Relaxed structures: Cm AlGa3N4(010) [wurtzite (11-20)] on I-42d AgAlS2(103)

2 cells of AlGa3N4(010) on 2 of AgAlS2(103), with [001] along [010]; the film is strained by +4.2% and −2.8% in the plane and −0.5% along its normal. The learned potential PET-MAD placed the film on the substrate, for up to three pairs of terminations. DFT then relaxed up to 6 Å on each side of the interface, with the rest of the substrate held and the rest of the film rigid, and the same atoms of each slab alone.

The interface (28 Ag, 52 Al, 72 Ga, 96 N and 56 S atoms), relaxed in r2SCAN+rVV10:
304
Lattice="5.7075 0 0 0 19.9703 0 0 0 51.84" pbc="T T F"
S 4.802 2.628 6.754
S 1.948 12.613 6.754
S 1.417 8.482 7.185
S 4.27 18.467 7.185
Ag 3.002 3.987 7.42
Ag 0.149 13.972 7.42
Ag 3.39 0.79 7.729
Ag 0.536 10.775 7.729
S 1.149 4.982 8.541
Al 0.466 7.095 8.473
S 4.003 14.967 8.541
Al 3.32 17.081 8.473
Al 5.658 3.003 8.73
Al 2.804 12.988 8.73
S 1.4 1.317 9.284
Ag 2.614 9.203 9.285
S 4.254 11.303 9.284
Ag 5.467 19.189 9.285
S 4.513 7.44 9.917
S 1.659 17.425 9.917
Ag 2.955 5.45 10.335
Ag 0.101 15.435 10.335
S 4.313 3.328 10.551
S 1.46 13.314 10.551
Al 2.821 1.688 10.997
Al 5.675 11.673 10.997
S 1.21 9.811 11.379
S 4.064 19.797 11.379
Al 0 7.956 11.771
Al 2.854 17.941 11.771
S 1.427 6.265 12.252
S 4.281 16.25 12.252
Ag 0 4.165 12.489
Ag 2.854 14.15 12.489
S 1.679 2.28 12.856
S 4.532 12.265 12.856
Ag 0 0.396 13.224
Ag 2.854 10.381 13.224
S 4.281 8.281 13.461
S 1.427 18.266 13.461
Al 2.854 6.612 13.958
Al 0 16.597 13.958
S 4.029 4.727 14.325
S 1.175 14.712 14.325
Al 2.854 2.843 14.692
Al 0 12.828 14.692
S 4.281 1.174 15.189
S 1.427 11.159 15.189
Ag 0 9.059 15.427
Ag 2.854 19.044 15.427
S 1.679 7.174 15.794
S 4.532 17.159 15.794
Ag 0 5.289 16.161
Ag 2.854 15.275 16.161
S 1.427 3.189 16.399
S 4.281 13.174 16.399
Al 0 1.52 16.895
Al 2.854 11.505 16.895
S 4.029 9.621 17.262
S 1.175 19.606 17.262
Al 2.854 7.736 17.63
Al 0 17.721 17.63
S 4.281 6.067 18.126
S 1.427 16.052 18.126
Ag 2.854 3.967 18.364
Ag 0 13.952 18.364
S 4.532 2.083 18.731
S 1.679 12.068 18.731
Ag 2.854 0.198 19.098
Ag 0 10.183 19.098
S 1.427 8.083 19.336
S 4.281 18.068 19.336
Al 0 6.414 19.833
Al 2.854 16.399 19.833
S 1.175 4.529 20.2
S 4.029 14.514 20.2
Al 0 2.645 20.567
Al 2.854 12.63 20.567
S 1.427 0.976 21.064
S 4.281 10.961 21.064
Ag 3.134 8.694 21.175
Ag 5.616 18.93 21.391
S 1.413 16.891 21.549
S 4.697 6.827 21.836
Ag 2.78 4.998 22.164
S 1.333 13.082 22.198
Ag 5.434 15.073 22.302
S 4.43 2.965 22.365
Al 2.959 1.285 22.723
Al 0.015 11.358 22.73
S 1.319 9.504 22.866
S 3.799 19.2 23.138
Al 0.294 7.669 23.529
Al 2.399 17.416 23.467
S 3.712 15.736 24.02
Ag 0.715 3.902 24.056
S 4.062 11.843 24.131
Ag 0.508 19.507 24.21
S 1.848 6.167 24.306
S 2.071 1.885 24.666
Ag 2.117 13.734 24.652
Ag 2.874 9.657 24.914
S 4.833 8.174 25.401
S 1.037 17.318 25.418
Al 3.59 6.402 25.843
S 4.569 4.334 25.898
S 1.257 11.491 25.875
Al 4.712 16.363 25.929
Al 3.843 2.183 26.076
Al 4.853 12.128 26.154
S 5.383 0.623 26.284
S 5.375 14.293 26.395
N 3.845 16.679 27.571
N 3.446 6.508 27.72
N 3.909 11.66 27.695
Ga 2.03 17.425 27.735
N 1.652 4.193 27.825
Ga 2.01 12.347 27.816
N 3.383 1.908 27.857
Ga 1.546 2.354 27.95
N 1.875 9.148 27.944
Ga 3.593 9.822 27.928
Ga 3.726 19.934 27.866
Al 3.42 4.632 27.955
Ga 1.794 7.341 28.033
N 2.168 14.167 28.007
Al 3.823 14.802 27.989
N 2.012 19.247 27.978
N 0.919 16.723 29.203
Ga 4.754 17.311 29.244
Ga 0.698 4.758 29.343
Ga 4.54 7.244 29.271
N 4.721 9.175 29.318
Al 0.846 9.795 29.342
N 0.921 11.662 29.331
Ga 4.792 12.319 29.349
Ga 0.982 14.786 29.321
Al 0.888 19.762 29.348
N 0.64 1.669 29.442
Ga 4.517 2.324 29.405
N 4.516 4.252 29.422
N 0.671 6.682 29.373
N 4.766 19.229 29.358
N 4.801 14.247 29.486
N 3.714 16.684 30.825
N 1.76 4.234 30.943
N 3.579 6.69 30.887
N 1.75 9.244 30.949
Ga 3.664 9.778 30.922
N 3.719 11.705 30.875
Ga 1.841 12.31 30.92
Ga 1.829 17.298 30.865
Ga 3.672 19.743 30.92
N 3.576 1.712 30.955
Ga 1.713 2.295 30.965
Al 3.587 4.799 30.967
Ga 1.717 7.31 30.952
N 1.91 14.238 30.984
Al 3.74 14.791 30.955
N 1.771 19.234 30.966
N 0.819 16.72 32.446
N 0.749 1.686 32.519
Ga 4.602 2.304 32.497
N 4.573 4.258 32.499
Ga 0.771 4.788 32.51
N 0.754 6.719 32.503
Ga 4.594 7.29 32.474
N 4.678 9.223 32.482
Al 0.809 9.802 32.497
N 0.811 11.681 32.475
Ga 4.652 12.303 32.49
N 4.639 14.247 32.53
Ga 0.834 14.789 32.489
Ga 4.64 17.27 32.465
N 4.68 19.204 32.498
Al 0.804 19.763 32.5
N 3.641 1.733 34.061
Ga 1.766 2.297 34.061
N 1.822 4.237 34.061
Al 3.659 4.801 34.061
N 3.638 6.69 34.061
Ga 1.767 7.304 34.061
N 1.74 9.251 34.061
Ga 3.655 9.781 34.061
N 3.641 11.718 34.061
Ga 1.766 12.282 34.061
N 1.822 14.222 34.061
Al 3.659 14.786 34.061
N 3.638 16.675 34.061
Ga 1.767 17.289 34.061
N 1.74 19.236 34.061
Ga 3.655 19.766 34.061
N 0.784 1.698 35.634
Ga 4.621 2.311 35.634
N 4.594 4.258 35.634
Ga 0.801 4.788 35.634
N 0.787 6.726 35.634
Ga 4.62 7.289 35.635
N 4.676 9.23 35.634
Al 0.805 9.793 35.634
N 0.784 11.683 35.634
Ga 4.621 12.296 35.634
N 4.594 14.243 35.634
Ga 0.801 14.774 35.634
N 0.787 16.711 35.634
Ga 4.62 17.274 35.635
N 4.676 19.215 35.634
Al 0.805 19.779 35.634
N 3.641 1.733 37.207
Ga 1.766 2.297 37.208
N 1.822 4.237 37.208
Al 3.659 4.801 37.207
N 3.638 6.69 37.208
Ga 1.767 7.304 37.208
N 1.74 9.251 37.208
Ga 3.655 9.781 37.207
N 3.641 11.718 37.207
Ga 1.766 12.282 37.208
N 1.822 14.222 37.208
Al 3.659 14.786 37.207
N 3.638 16.675 37.208
Ga 1.767 17.289 37.208
N 1.74 19.236 37.208
Ga 3.655 19.766 37.207
N 0.784 1.698 38.781
Ga 4.621 2.311 38.781
N 4.594 4.258 38.781
Ga 0.801 4.788 38.78
N 0.787 6.726 38.781
Ga 4.62 7.289 38.781
N 4.676 9.23 38.781
Al 0.805 9.793 38.781
N 0.784 11.683 38.781
Ga 4.621 12.296 38.781
N 4.594 14.243 38.781
Ga 0.801 14.774 38.78
N 0.787 16.711 38.781
Ga 4.62 17.274 38.781
N 4.676 19.215 38.781
Al 0.805 19.779 38.781
N 3.641 1.733 40.354
Ga 1.766 2.297 40.354
N 1.822 4.237 40.354
Al 3.659 4.801 40.354
N 3.638 6.69 40.354
Ga 1.767 7.304 40.354
N 1.74 9.251 40.354
Ga 3.655 9.781 40.354
N 3.641 11.718 40.354
Ga 1.766 12.282 40.354
N 1.822 14.222 40.354
Al 3.659 14.786 40.354
N 3.638 16.675 40.354
Ga 1.767 17.289 40.354
N 1.74 19.236 40.354
Ga 3.655 19.766 40.354
N 0.795 1.697 41.932
Ga 4.632 2.312 41.903
N 4.591 4.262 41.918
Ga 0.797 4.795 41.899
N 0.801 6.731 41.938
Ga 4.627 7.294 41.903
N 4.665 9.233 41.924
Al 0.798 9.793 41.9
N 0.795 11.682 41.932
Ga 4.632 12.297 41.903
N 4.591 14.247 41.918
Ga 0.797 14.78 41.899
N 0.801 16.716 41.938
Ga 4.627 17.28 41.903
N 4.665 19.218 41.924
Al 0.798 19.778 41.9
N 3.643 1.728 43.508
N 1.828 4.232 43.501
Al 3.647 4.789 43.52
N 3.645 6.674 43.511
N 1.747 9.239 43.487
Ga 3.636 9.786 43.538
N 3.643 11.713 43.508
N 1.828 14.217 43.501
Al 3.647 14.774 43.52
N 3.645 16.659 43.511
N 1.747 19.225 43.487
Ga 3.636 19.771 43.538
Ga 1.786 2.296 43.554
Ga 1.794 7.301 43.553
Ga 1.786 12.281 43.554
Ga 1.794 17.287 43.553
Ga 4.835 2.401 44.848
Ga 0.625 4.909 44.833
Ga 4.816 7.392 44.844
Al 0.616 9.888 44.816
Ga 4.835 12.386 44.848
Ga 0.625 14.894 44.833
Ga 4.816 17.377 44.844
Al 0.616 19.873 44.816
N 4.623 4.212 44.994
N 4.668 9.2 45.035
N 4.623 14.198 44.994
N 4.668 19.185 45.035
N 0.804 1.656 45.067
N 0.821 6.712 45.101
N 0.804 11.641 45.067
N 0.821 16.697 45.101

The strained slab of Cm AlGa3N4(010) [wurtzite (11-20)] alone (24 Al, 72 Ga and 96 N atoms), relaxed in r2SCAN+rVV10:
192
Lattice="5.7075 0 0 0 19.9703 0 0 0 30.72" pbc="T T F"
N 3.683 1.724 6.68
N 3.66 6.644 6.719
N 3.683 11.709 6.68
N 3.66 16.63 6.719
N 1.824 4.204 6.753
N 1.793 9.208 6.792
N 1.824 14.189 6.753
N 1.793 19.193 6.792
Ga 1.963 2.392 6.926
Ga 1.982 7.393 6.923
Ga 3.504 9.902 6.932
Ga 1.963 12.377 6.926
Ga 1.982 17.379 6.923
Ga 3.504 19.887 6.932
Al 3.48 4.888 6.958
Al 3.48 14.873 6.958
Ga 4.655 2.306 8.227
Ga 0.792 4.791 8.244
Ga 4.645 7.285 8.224
Ga 4.655 12.292 8.227
Ga 0.792 14.777 8.244
Ga 4.645 17.27 8.224
N 0.794 1.68 8.273
N 4.611 4.245 8.299
N 0.794 6.715 8.272
N 4.694 9.22 8.279
Al 0.808 9.781 8.257
N 0.794 11.665 8.273
N 4.611 14.23 8.299
N 0.794 16.7 8.272
N 4.694 19.205 8.279
Al 0.808 19.767 8.257
N 3.66 1.736 9.846
N 3.66 11.721 9.846
Ga 1.78 2.299 9.874
N 1.82 4.237 9.864
Al 3.661 4.798 9.883
N 3.652 6.688 9.851
Ga 1.784 7.305 9.871
N 1.748 9.252 9.87
Ga 3.659 9.788 9.875
Ga 1.78 12.284 9.875
N 1.82 14.222 9.864
Al 3.661 14.783 9.883
N 3.652 16.673 9.85
Ga 1.784 17.29 9.871
N 1.748 19.237 9.87
Ga 3.659 19.773 9.875
N 0.787 1.691 11.428
Ga 4.631 2.311 11.422
N 4.61 4.257 11.436
Ga 0.809 4.795 11.427
N 0.791 6.725 11.428
Ga 4.624 7.287 11.419
N 4.682 9.225 11.429
Al 0.809 9.789 11.428
N 0.787 11.676 11.428
Ga 4.631 12.296 11.422
N 4.61 14.242 11.436
Ga 0.809 14.78 11.427
N 0.791 16.71 11.428
Ga 4.624 17.272 11.419
N 4.682 19.21 11.429
Al 0.809 19.774 11.428
N 3.648 1.733 12.997
Ga 1.773 2.296 12.997
N 1.829 4.237 12.997
Al 3.666 4.8 12.997
N 3.644 6.69 12.997
Ga 1.774 7.303 12.997
N 1.747 9.25 12.997
Ga 3.662 9.781 12.996
N 3.648 11.718 12.997
Ga 1.773 12.282 12.997
N 1.829 14.222 12.997
Al 3.666 14.786 12.997
N 3.644 16.675 12.997
Ga 1.774 17.289 12.997
N 1.747 19.235 12.997
Ga 3.662 19.766 12.996
N 0.791 1.697 14.57
Ga 4.628 2.311 14.57
N 4.601 4.258 14.57
Ga 0.808 4.788 14.569
N 0.794 6.725 14.57
Ga 4.626 7.289 14.57
N 4.683 9.229 14.57
Al 0.812 9.793 14.57
N 0.791 11.682 14.57
Ga 4.628 12.296 14.57
N 4.601 14.243 14.57
Ga 0.808 14.773 14.569
N 0.794 16.711 14.57
Ga 4.626 17.274 14.57
N 4.683 19.214 14.57
Al 0.812 19.778 14.57
N 3.648 1.733 16.143
Ga 1.773 2.296 16.143
N 1.829 4.237 16.143
Al 3.666 4.8 16.143
N 3.644 6.69 16.143
Ga 1.774 7.303 16.143
N 1.747 9.25 16.143
Ga 3.662 9.781 16.143
N 3.648 11.718 16.143
Ga 1.773 12.282 16.143
N 1.829 14.222 16.143
Al 3.666 14.786 16.143
N 3.644 16.675 16.143
Ga 1.774 17.289 16.143
N 1.747 19.235 16.143
Ga 3.662 19.766 16.143
N 0.791 1.697 17.716
Ga 4.628 2.311 17.716
N 4.601 4.258 17.716
Ga 0.808 4.788 17.716
N 0.794 6.725 17.716
Ga 4.626 7.289 17.717
N 4.683 9.229 17.716
Al 0.812 9.793 17.716
N 0.791 11.682 17.716
Ga 4.628 12.296 17.716
N 4.601 14.243 17.716
Ga 0.808 14.773 17.716
N 0.794 16.711 17.716
Ga 4.626 17.274 17.717
N 4.683 19.214 17.716
Al 0.812 19.778 17.716
N 3.648 1.733 19.289
Ga 1.773 2.296 19.29
N 1.829 4.237 19.29
Al 3.666 4.8 19.289
N 3.644 6.69 19.29
Ga 1.774 7.303 19.29
N 1.747 9.25 19.29
Ga 3.662 9.781 19.289
N 3.648 11.718 19.289
Ga 1.773 12.282 19.29
N 1.829 14.222 19.29
Al 3.666 14.786 19.289
N 3.644 16.675 19.29
Ga 1.774 17.289 19.29
N 1.747 19.235 19.29
Ga 3.662 19.766 19.289
Ga 4.639 2.312 20.839
Ga 0.804 4.794 20.834
Ga 4.633 7.294 20.838
Al 0.805 9.793 20.835
Ga 4.639 12.297 20.839
Ga 0.804 14.779 20.834
Ga 4.633 17.279 20.838
Al 0.805 19.778 20.835
N 0.802 1.697 20.868
N 4.598 4.261 20.853
N 0.808 6.73 20.874
N 4.672 9.233 20.86
N 0.802 11.682 20.868
N 4.598 14.247 20.853
N 0.808 16.715 20.874
N 4.672 19.218 20.86
N 3.65 1.728 22.444
N 1.835 4.232 22.437
N 3.652 6.673 22.447
N 1.754 9.239 22.423
N 3.65 11.713 22.444
N 1.835 14.217 22.437
N 3.652 16.659 22.447
N 1.754 19.224 22.423
Ga 1.793 2.295 22.49
Al 3.654 4.789 22.456
Ga 1.801 7.301 22.489
Ga 3.643 9.785 22.474
Ga 1.793 12.28 22.49
Al 3.654 14.774 22.456
Ga 1.801 17.286 22.489
Ga 3.643 19.77 22.474
Ga 4.842 2.401 23.784
Ga 0.631 4.908 23.769
Ga 4.823 7.392 23.78
Al 0.623 9.888 23.752
Ga 4.842 12.386 23.784
Ga 0.631 14.893 23.769
Ga 4.823 17.377 23.78
Al 0.623 19.873 23.752
N 4.63 4.212 23.93
N 4.63 14.197 23.93
N 0.81 1.655 24.002
N 0.828 6.711 24.036
N 4.675 9.199 23.971
N 0.81 11.64 24.002
N 0.828 16.696 24.036
N 4.675 19.184 23.971

The interface (28 Ag, 52 Al, 72 Ga, 96 N and 56 S atoms), relaxed in r2SCAN+rVV10:
304
Lattice="5.7075 0 0 0 19.9703 0 0 0 53.76" pbc="T T F"
S 1.427 3.585 7.312
S 4.281 13.57 7.312
S 1.149 0.005 8.317
S 4.002 9.991 8.317
Al 0.502 2.16 8.526
Al 3.356 12.145 8.526
Ag 2.536 4.278 9.361
Ag 5.39 14.263 9.361
S 4.2 6.455 9.452
Al 3.166 8.375 9.545
S 1.346 16.441 9.452
Al 0.312 18.36 9.545
S 4.541 2.518 10
S 1.688 12.503 10
Ag 2.708 0.746 10.207
Ag 5.562 10.731 10.207
S 1.262 8.58 10.639
S 4.116 18.565 10.639
Al 5.674 6.737 11.1
Al 2.821 16.722 11.1
S 1.216 4.922 11.5
S 4.07 14.907 11.5
Al 5.685 3.061 11.845
Al 2.831 13.046 11.845
S 1.419 1.375 12.336
S 4.273 11.361 12.336
Ag 2.852 9.237 12.528
Ag 5.705 19.222 12.528
S 4.525 7.368 12.962
S 1.671 17.353 12.962
Ag 2.854 5.487 13.328
Ag 0 15.473 13.328
S 4.281 3.387 13.565
S 1.427 13.372 13.565
Al 2.854 1.718 14.062
Al 0 11.703 14.062
S 1.175 9.819 14.429
S 4.029 19.804 14.429
Al 0 7.934 14.796
Al 2.854 17.919 14.796
S 1.427 6.265 15.293
S 4.281 16.25 15.293
Ag 0 4.165 15.531
Ag 2.854 14.15 15.531
S 1.679 2.28 15.898
S 4.532 12.265 15.898
Ag 0 0.396 16.265
Ag 2.854 10.381 16.265
S 4.281 8.281 16.503
S 1.427 18.266 16.503
Al 2.854 6.612 16.999
Al 0 16.597 16.999
S 4.029 4.727 17.366
S 1.175 14.712 17.366
Al 2.854 2.843 17.734
Al 0 12.828 17.734
S 4.281 1.174 18.23
S 1.427 11.159 18.23
Ag 0 9.059 18.468
Ag 2.854 19.044 18.468
S 1.679 7.174 18.835
S 4.532 17.159 18.835
Ag 0 5.289 19.202
Ag 2.854 15.275 19.202
S 1.427 3.189 19.44
S 4.281 13.174 19.44
Al 0 1.52 19.937
Al 2.854 11.505 19.937
S 4.029 9.621 20.304
S 1.175 19.606 20.304
Al 2.854 7.736 20.671
Al 0 17.721 20.671
S 4.281 6.067 21.168
S 1.427 16.052 21.168
Ag 2.854 3.967 21.405
Ag 0 13.952 21.405
S 4.532 2.083 21.773
S 1.679 12.068 21.773
Ag 2.854 0.198 22.14
Ag 0 10.183 22.14
S 1.427 8.083 22.377
S 4.281 18.068 22.377
Al 5.554 6.457 23.034
Al 2.82 16.449 23.005
S 1.21 4.648 23.286
S 4.109 14.59 23.289
Al 0.141 2.678 23.494
Al 2.916 12.715 23.527
S 4.285 11.004 23.993
S 1.403 0.87 24.061
Ag 3 8.944 24.139
Ag 0.217 18.448 24.238
S 4.239 3.176 24.91
S 4.112 6.877 24.876
Ag 0.335 15.174 24.926
S 2.093 17.042 25.069
S 1.542 12.871 25.289
Al 2.921 1.551 25.552
Ag 2.3 5.179 25.64
Al 0.145 11.045 25.569
S 0.805 8.858 25.773
S 4.376 19.735 26.211
S 1.73 2.91 26.915
Ag 3.34 13.373 26.93
Al 4.933 7.628 27.031
S 4.894 15.766 27.187
Al 3.962 17.729 27.166
Ag 4.981 2.975 27.274
S 5.691 5.673 27.545
Ag 0.604 0.416 27.604
S 5.22 11.693 27.56
Ag 1.672 9.811 27.676
N 4.263 8.351 28.737
N 3.905 18.276 28.989
Ga 2.281 2.697 29.129
Ga 4.221 10.268 29.08
Ga 3.898 0.203 29.227
N 2.114 0.757 29.198
N 4.061 3.304 29.222
Al 4.205 5.151 29.197
Ga 2.455 7.666 29.198
Al 3.912 15.235 29.218
N 2.169 15.837 29.203
N 2.536 5.862 29.292
N 3.834 13.453 29.345
N 2.383 10.764 29.371
Ga 2.209 12.622 29.36
Ga 2.133 17.624 29.389
Ga 5.148 7.669 30.539
N 1.223 3.287 30.641
Ga 1.329 5.234 30.618
N 1.286 8.323 30.617
Ga 4.955 17.678 30.649
Al 1.158 0.258 30.717
N 5.033 0.772 30.669
Ga 5.064 2.736 30.693
N 5.148 5.758 30.742
Al 1.274 10.191 30.75
N 5.162 10.757 30.706
Ga 4.959 12.697 30.679
N 1.086 13.282 30.724
Ga 1.134 15.202 30.658
N 4.961 15.777 30.712
N 1.071 18.355 30.736
N 4.1 8.262 32.135
Ga 2.196 2.741 32.242
Ga 2.218 7.676 32.24
Ga 4.082 10.193 32.238
N 3.981 18.277 32.222
Ga 4.01 0.238 32.277
N 2.118 0.782 32.274
N 4.067 3.33 32.268
Al 4.116 5.228 32.259
N 2.275 5.756 32.289
N 2.179 10.749 32.314
Ga 2.151 12.694 32.295
N 4.008 13.303 32.292
Al 4.015 15.189 32.265
N 2.174 15.757 32.271
Ga 2.115 17.681 32.304
Al 1.184 0.237 33.836
N 5.057 0.787 33.817
Ga 5.025 2.734 33.831
N 1.192 3.282 33.816
Ga 1.216 5.218 33.819
N 5.02 5.758 33.847
Ga 5.034 7.698 33.792
N 1.203 8.31 33.793
Al 1.209 10.194 33.838
N 5.08 10.75 33.825
Ga 5.003 12.689 33.831
N 1.159 13.272 33.841
Ga 1.173 15.197 33.836
N 4.976 15.746 33.823
Ga 4.994 17.684 33.811
N 1.147 18.317 33.838
Ga 4.049 0.23 35.394
N 2.134 0.76 35.394
Ga 2.161 2.707 35.394
N 4.031 3.32 35.394
Al 4.053 5.21 35.394
N 2.216 5.774 35.394
Ga 2.16 7.714 35.394
N 4.035 8.277 35.394
Ga 4.049 10.215 35.394
N 2.134 10.745 35.394
Ga 2.161 12.692 35.394
N 4.031 13.306 35.394
Al 4.053 15.195 35.394
N 2.216 15.759 35.394
Ga 2.16 17.699 35.394
N 4.035 18.263 35.394
Al 1.199 0.217 36.967
N 5.07 0.781 36.967
Ga 5.013 2.721 36.968
N 1.181 3.285 36.967
Ga 1.195 5.222 36.967
N 4.988 5.753 36.967
Ga 5.015 7.699 36.967
N 1.178 8.313 36.967
Al 1.199 10.202 36.967
N 5.07 10.766 36.967
Ga 5.013 12.707 36.968
N 1.181 13.27 36.967
Ga 1.195 15.207 36.967
N 4.988 15.738 36.967
Ga 5.015 17.684 36.967
N 1.178 18.298 36.967
Ga 4.049 0.23 38.54
N 2.134 0.76 38.541
Ga 2.161 2.707 38.541
N 4.031 3.32 38.541
Al 4.053 5.21 38.54
N 2.216 5.774 38.541
Ga 2.16 7.714 38.541
N 4.035 8.277 38.54
Ga 4.049 10.215 38.54
N 2.134 10.745 38.541
Ga 2.161 12.692 38.541
N 4.031 13.306 38.541
Al 4.053 15.195 38.54
N 2.216 15.759 38.541
Ga 2.16 17.699 38.541
N 4.035 18.263 38.54
Al 1.199 0.217 40.114
N 5.07 0.781 40.114
Ga 5.013 2.721 40.114
N 1.181 3.285 40.114
Ga 1.195 5.222 40.114
N 4.988 5.753 40.114
Ga 5.015 7.699 40.114
N 1.178 8.313 40.114
Al 1.199 10.202 40.114
N 5.07 10.766 40.114
Ga 5.013 12.707 40.114
N 1.181 13.27 40.114
Ga 1.195 15.207 40.114
N 4.988 15.738 40.114
Ga 5.015 17.684 40.114
N 1.178 18.298 40.114
Ga 4.049 0.23 41.687
N 2.134 0.76 41.687
Ga 2.161 2.707 41.687
N 4.031 3.32 41.687
Al 4.053 5.21 41.687
N 2.216 5.774 41.687
Ga 2.16 7.714 41.687
N 4.035 8.277 41.687
Ga 4.049 10.215 41.687
N 2.134 10.745 41.687
Ga 2.161 12.692 41.687
N 4.031 13.306 41.687
Al 4.053 15.195 41.687
N 2.216 15.759 41.687
Ga 2.16 17.699 41.687
N 4.035 18.263 41.687
Al 1.192 0.218 43.233
Ga 5.021 2.716 43.236
Ga 1.191 5.216 43.232
Ga 5.026 7.699 43.236
Al 1.192 10.203 43.233
Ga 5.021 12.701 43.236
Ga 1.191 15.201 43.232
Ga 5.026 17.684 43.236
N 5.059 0.777 43.257
N 1.195 3.28 43.271
N 4.985 5.749 43.251
N 1.189 8.313 43.266
N 5.059 10.762 43.257
N 1.195 13.265 43.271
N 4.985 15.734 43.251
N 1.189 18.299 43.266
N 2.141 0.771 44.82
N 4.039 3.337 44.844
N 2.222 5.778 44.834
N 4.037 8.283 44.841
N 2.141 10.756 44.82
N 4.039 13.322 44.844
N 2.222 15.764 44.834
N 4.037 18.268 44.841
Ga 4.03 0.225 44.871
Ga 2.188 2.709 44.887
Al 4.041 5.221 44.853
Ga 2.18 7.715 44.888
Ga 4.03 10.21 44.871
Ga 2.188 12.694 44.887
Al 4.041 15.206 44.853
Ga 2.18 17.7 44.888
Al 1.01 0.123 46.149
Al 1.01 10.108 46.149
Ga 5.21 2.619 46.177
Ga 1.018 5.102 46.166
Ga 5.229 7.609 46.181
Ga 5.21 12.604 46.177
Ga 1.018 15.087 46.166
Ga 5.229 17.594 46.181
N 5.017 5.798 46.327
N 5.017 15.783 46.327
N 5.062 0.811 46.368
N 1.215 3.299 46.434
N 1.198 8.355 46.4
N 5.062 10.796 46.368
N 1.215 13.284 46.434
N 1.198 18.34 46.4
